Relaxed crystal structures

Tl2InTaS5 (I4/mmm), relaxed in r2SCAN:
{"group": "I4/mmm", "cell": {"a": 8.519, "c": 14.608}, "sites": [["Tl", "8h", 0.2207, 0.2207, 0], ["In", "4e", 0, 0, 0.2751], ["Ta", "4d", 0, 0.5, 0.25], ["S", "4e", 0, 0, 0.1127], ["S", "16n", 0, 0.2892, 0.3459]]}

Tl2InTaS5 (C2/m), relaxed in r2SCAN:
{"group": "C2/m", "cell": {"a": 16.856, "b": 3.645, "c": 15.133, "beta": 94.47}, "sites": [["In", "4i", 0.2833, 0, 0.9078], ["Ta", "4i", 0.8489, 0, 0.6914], ["S", "4i", 0.957, 0, 0.6098], ["S", "4i", 0.4028, 0, 0.7935], ["S", "4i", 0.8478, 0, 0.0074], ["S", "4i", 0.7292, 0, 0.7933], ["S", "4i", 0.2756, 0, 0.6107], ["Tl", "4i", 0.3855, 0, 0.4623], ["Tl", "4i", 0.0782, 0, 0.8045]]}

Tl2InTaS5 (Cc), relaxed in r2SCAN:
{"group": "Cc", "cell": {"a": 10.854, "b": 7.696, "c": 11.966, "beta": 109.61}, "sites": [["Ta", "4a", 0.9087, 0.8282, 0.0643], ["In", "4a", 0.0992, 0.1416, 0.936], ["S", "4a", 0.9997, 0.68, 0.2472], ["S", "4a", 0.0344, 0.0919, 0.1203], ["S", "4a", 0.9796, 0.8569, 0.8904], ["S", "4a", 0.8296, 0.5596, 0.9589], ["S", "4a", 0.2121, 0.4465, 0.0509], ["Tl", "4a", 0.3105, 0.8281, 0.177], ["Tl", "4a", 0.7144, 0.1683, 0.8162]]}

Tl2InTaS5 (I4/m), relaxed in r2SCAN:
{"group": "I4/m", "cell": {"a": 8.15, "c": 14.207}, "sites": [["Tl", "8h", 0.2975, 0.1357, 0], ["Ta", "4e", 0, 0, 0.3066], ["In", "4d", 0, 0.5, 0.25], ["S", "4e", 0, 0, 0.1533], ["S", "16i", 0.2756, 0.0785, 0.3592]]}

Tl2InTaS5 (P-1), relaxed in r2SCAN:
{"group": "P-1", "cell": {"a": 8.534, "b": 6.877, "c": 16.706, "alpha": 94.87, "beta": 91.22, "gamma": 90.29}, "sites": [["Ta", "2i", 0.158, 0.1375, 0.0727], ["Ta", "2i", 0.165, 0.6378, 0.0728], ["S", "2i", 0.2556, 0.1653, 0.1977], ["S", "2i", 0.2726, 0.6622, 0.1971], ["S", "2i", 0.3271, 0.3777, 1.0142], ["S", "2i", 0.3272, 0.8792, 1.0142], ["S", "2i", 0.0408, 0.111, 0.914], ["S", "2i", 0.0411, 0.6065, 0.9144], ["Tl", "2i", 0.5706, 0.4147, 0.1485], ["Tl", "2i", 0.5535, 0.9151, 0.1566], ["Tl", "2i", 0.3064, 0.422, 0.3788], ["Tl", "2i", 0.1729, 0.9116, 0.3626], ["In", "2i", 0.7673, 0.4837, 0.3917], ["In", "2i", 0.7387, 0.9807, 0.3952], ["S", "2i", 0.5969, 0.224, 0.3186], ["S", "2i", 0.9184, 0.2379, 0.4637], ["S", "2i", 0.8752, 0.7271, 0.3055], ["S", "2i", 0.5909, 0.7314, 0.4643]]}

Tl2InTaS5 (Pnma), relaxed in r2SCAN:
{"group": "Pnma", "cell": {"a": 9.928, "b": 3.643, "c": 25.557}, "sites": [["In", "4c", 0.1206, 0.25, 0.0395], ["Ta", "4c", 0.3845, 0.75, 0.1311], ["S", "4c", 0.6084, 0.75, 0.1495], ["S", "4c", 0.3945, 0.25, 0.0672], ["S", "4c", 0.146, 0.75, 0.9699], ["S", "4c", 0.1221, 0.75, 0.1112], ["S", "4c", 0.328, 0.25, 0.197], ["Tl", "4c", 0.8473, 0.25, 0.1425], ["Tl", "4c", 0.5745, 0.75, 0.267]]}

Tl2InTaS5 (Pc), relaxed in r2SCAN:
{"group": "Pc", "cell": {"a": 6.877, "b": 32.377, "c": 8.539, "beta": 90.36}, "sites": [["Ta", "2a", 0.125, 0.1602, 0.16], ["Ta", "2a", 0.6255, 0.16, 0.1667], ["Ta", "2a", 0.3783, 0.0864, 0.8431], ["Ta", "2a", 0.878, 0.0865, 0.8433], ["S", "2a", 0.1274, 0.2244, 0.2524], ["S", "2a", 0.6233, 0.2239, 0.269], ["S", "2a", 0.3763, 0.0224, 0.7417], ["S", "2a", 0.877, 0.0225, 0.7418], ["S", "2a", 0.3773, 0.1294, 0.3291], ["S", "2a", 0.879, 0.1298, 0.3302], ["S", "2a", 0.1258, 0.1166, 0.6771], ["S", "2a", 0.6258, 0.1161, 0.6759], ["S", "2a", 0.1281, 0.078, 0.0457], ["S", "2a", 0.6281, 0.0783, 0.0461], ["S", "2a", 0.3778, 0.167, 0.9603], ["S", "2a", 0.8733, 0.167, 0.9603], ["Tl", "2a", 0.3841, 0.1992, 0.5654], ["Tl", "2a", 0.8835, 0.2025, 0.552], ["Tl", "2a", 0.1258, 0.0425, 0.4438], ["Tl", "2a", 0.6259, 0.042, 0.445], ["Tl", "2a", 0.3487, 0.321, 0.3003], ["Tl", "2a", 0.8416, 0.3086, 0.1667], ["In", "2a", 0.3999, 0.3224, 0.7614], ["In", "2a", 0.8956, 0.3243, 0.7298], ["S", "2a", 0.1562, 0.2867, 0.5878], ["S", "2a", 0.1392, 0.3585, 0.9118], ["S", "2a", 0.6626, 0.2784, 0.8718], ["S", "2a", 0.6318, 0.3623, 0.5884], ["In", "2a", 0.407, 0.4389, 0.2559], ["In", "2a", 0.9067, 0.4366, 0.2216], ["S", "2a", 0.1645, 0.4782, 0.0891], ["S", "2a", 0.1478, 0.4005, 0.3985], ["S", "2a", 0.6398, 0.3983, 0.0872], ["S", "2a", 0.6723, 0.4794, 0.3845], ["Tl", "2a", 0.3756, 0.4395, 0.8033], ["Tl", "2a", 0.8784, 0.4435, 0.6778]]}

Tl2InTaS5 (P21/m), relaxed in r2SCAN:
{"group": "P2_1/m", "cell": {"a": 8.901, "b": 3.647, "c": 54.146, "beta": 89.18}, "sites": [["In", "2e", 0.0895, 0.25, 0.0257], ["In", "2e", 0.2736, 0.75, 0.0789], ["In", "2e", 0.4706, 0.25, 0.1323], ["In", "2e", 0.6436, 0.75, 0.1868], ["S", "2e", 0.1755, 0.75, 0.9953], ["S", "2e", 0.3513, 0.25, 0.0489], ["S", "2e", 0.5457, 0.75, 0.1018], ["S", "2e", 0.7331, 0.25, 0.1568], ["S", "2e", 0.9207, 0.75, 0.2116], ["S", "2e", 0.0007, 0.75, 0.0588], ["S", "2e", 0.1936, 0.25, 0.1129], ["S", "2e", 0.3806, 0.75, 0.1656], ["S", "2e", 0.5914, 0.25, 0.2206], ["Ta", "2e", 0.8681, 0.25, 0.2422], ["S", "2e", 0.1013, 0.25, 0.2573], ["S", "2e", 0.7671, 0.75, 0.2691], ["Tl", "2e", 0.6937, 0.25, 0.0549], ["Tl", "2e", 0.8987, 0.75, 0.1115], ["Tl", "2e", 0.1003, 0.25, 0.165], ["Tl", "2e", 0.2766, 0.75, 0.2211], ["Tl", "2e", 0.4736, 0.25, 0.2787], ["Ta", "2e", 0.3471, 0.75, 0.3469], ["Ta", "2e", 0.6734, 0.25, 0.3818], ["S", "2e", 0.2506, 0.75, 0.3085], ["S", "2e", 0.7643, 0.25, 0.4202], ["S", "2e", 0.8279, 0.75, 0.3644], ["S", "2e", 0.1922, 0.25, 0.3639], ["S", "2e", 0.536, 0.25, 0.3373], ["S", "2e", 0.4842, 0.75, 0.3901], ["Tl", "2e", 0.9755, 0.25, 0.3158], ["Tl", "2e", 0.0445, 0.75, 0.4111], ["Ta", "2e", 0.1646, 0.25, 0.4817], ["S", "2e", 0.2641, 0.25, 0.4434], ["S", "2e", 0.3162, 0.75, 0.4992], ["S", "2e", 0.9771, 0.75, 0.4738], ["Tl", "2e", 0.5419, 0.75, 0.4533]]}

Tl2InTaS5 (P-1), relaxed in r2SCAN:
{"group": "P-1", "cell": {"a": 6.512, "b": 6.4, "c": 13.853, "alpha": 78.79, "beta": 74.9, "gamma": 77.44}, "sites": [["In", "2i", 0.0449, 0.0558, 0.1013], ["Ta", "2i", 0.1388, 0.1987, 0.2896], ["S", "2i", 0.2945, 0.9507, 0.9442], ["S", "2i", 0.069, 0.4203, 0.142], ["S", "2i", 0.1368, 0.8501, 0.2631], ["S", "2i", 0.4616, 0.2225, 0.3099], ["S", "2i", 0.8949, 0.271, 0.4321], ["Tl", "2i", 0.5523, 0.5676, 0.1189], ["Tl", "2i", 0.7415, 0.7793, 0.4577]]}

Tl2InTaS5 (P21), relaxed in r2SCAN:
{"group": "P2_1", "cell": {"a": 8.9, "b": 3.649, "c": 54.144, "beta": 89.15}, "sites": [["In", "2a", 0.0895, 0.25, 0.0257], ["In", "2a", 0.2732, 0.75, 0.0789], ["In", "2a", 0.4695, 0.25, 0.1323], ["In", "2a", 0.6423, 0.7503, 0.1867], ["S", "2a", 0.1755, 0.75, 0.9953], ["S", "2a", 0.3511, 0.25, 0.0489], ["S", "2a", 0.5449, 0.7501, 0.1018], ["S", "2a", 0.7319, 0.2501, 0.1568], ["S", "2a", 0.9196, 0.7498, 0.2116], ["S", "2a", 0.0004, 0.75, 0.0588], ["S", "2a", 0.1928, 0.25, 0.1128], ["S", "2a", 0.3793, 0.75, 0.1656], ["S", "2a", 0.5903, 0.2504, 0.2206], ["Ta", "2a", 0.8661, 0.247, 0.2422], ["S", "2a", 0.0994, 0.2497, 0.2574], ["S", "2a", 0.7652, 0.7497, 0.2691], ["Tl", "2a", 0.6937, 0.25, 0.0549], ["Tl", "2a", 0.8982, 0.75, 0.1114], ["Tl", "2a", 0.0991, 0.2497, 0.1649], ["Tl", "2a", 0.2742, 0.75, 0.2211], ["Tl", "2a", 0.4711, 0.2434, 0.2784], ["Ta", "2a", 0.3484, 0.7843, 0.3471], ["Ta", "2a", 0.6748, 0.2416, 0.3817], ["S", "2a", 0.2509, 0.7487, 0.3087], ["S", "2a", 0.7637, 0.2414, 0.4202], ["S", "2a", 0.8293, 0.7396, 0.3644], ["S", "2a", 0.1931, 0.2513, 0.3641], ["S", "2a", 0.538, 0.2453, 0.3371], ["S", "2a", 0.4849, 0.738, 0.3899], ["Tl", "2a", 0.9757, 0.2402, 0.3152], ["Tl", "2a", 0.044, 0.743, 0.4115], ["Ta", "2a", 0.1643, 0.2403, 0.4818], ["S", "2a", 0.2641, 0.2416, 0.4434], ["S", "2a", 0.3163, 0.7419, 0.4992], ["S", "2a", 0.977, 0.7421, 0.4737], ["Tl", "2a", 0.5412, 0.7418, 0.4535]]}

Tl2InTaS5 (P-1), relaxed in r2SCAN:
{"group": "P-1", "cell": {"a": 6.489, "b": 6.747, "c": 13.925, "alpha": 69.72, "beta": 109.1, "gamma": 117.83}, "sites": [["Ta", "2i", 0.7393, 0.9155, 0.046], ["In", "2i", 0.9653, 0.7377, 0.4925], ["S", "2i", 0.7252, 0.6538, 0.1963], ["S", "2i", 0.1221, 0.2266, 0.0499], ["S", "2i", -0.0572, 0.0901, 0.3582], ["S", "2i", 0.382, 0.8309, 0.9178], ["S", "2i", 0.68, 0.3322, 0.5006], ["Tl", "2i", 0.1243, 0.5253, 0.187], ["Tl", "2i", 0.4375, 0.0939, 0.3065]]}

Tl2InTaS5 (P-1), relaxed in r2SCAN:
{"group": "P-1", "cell": {"a": 6.584, "b": 7.275, "c": 23.24, "alpha": 92.89, "beta": 90.35, "gamma": 116.08}, "sites": [["Tl", "2i", 0.0686, 0.116, 0.4016], ["Tl", "2i", 0.2114, 0.4958, 0.1465], ["Tl", "2i", 0.3788, 0.6633, 0.7463], ["Tl", "2i", 0.4006, 0.7428, 0.3425], ["In", "2i", 0.1815, 0.2166, 0.9202], ["In", "2i", 0.2925, 0.7263, 0.9752], ["Ta", "2i", 0.0727, 0.0077, 0.7613], ["Ta", "2i", 0.2836, 0.5664, 0.5238], ["S", "2i", 0.0375, 0.2085, 0.694], ["S", "2i", 0.0726, 0.3158, 0.2795], ["S", "2i", 0.1018, 0.3108, 0.0183], ["S", "2i", 0.1011, 0.6962, 0.4595], ["S", "2i", 0.1122, 0.0028, 0.1531], ["S", "2i", 0.3342, 0.5638, 0.8831], ["S", "2i", 0.382, 0.2848, 0.5326], ["S", "2i", 0.389, 0.765, 0.6047], ["S", "2i", 0.4425, 0.1041, 0.7774], ["S", "2i", 0.4852, 0.1081, 0.9342]]}
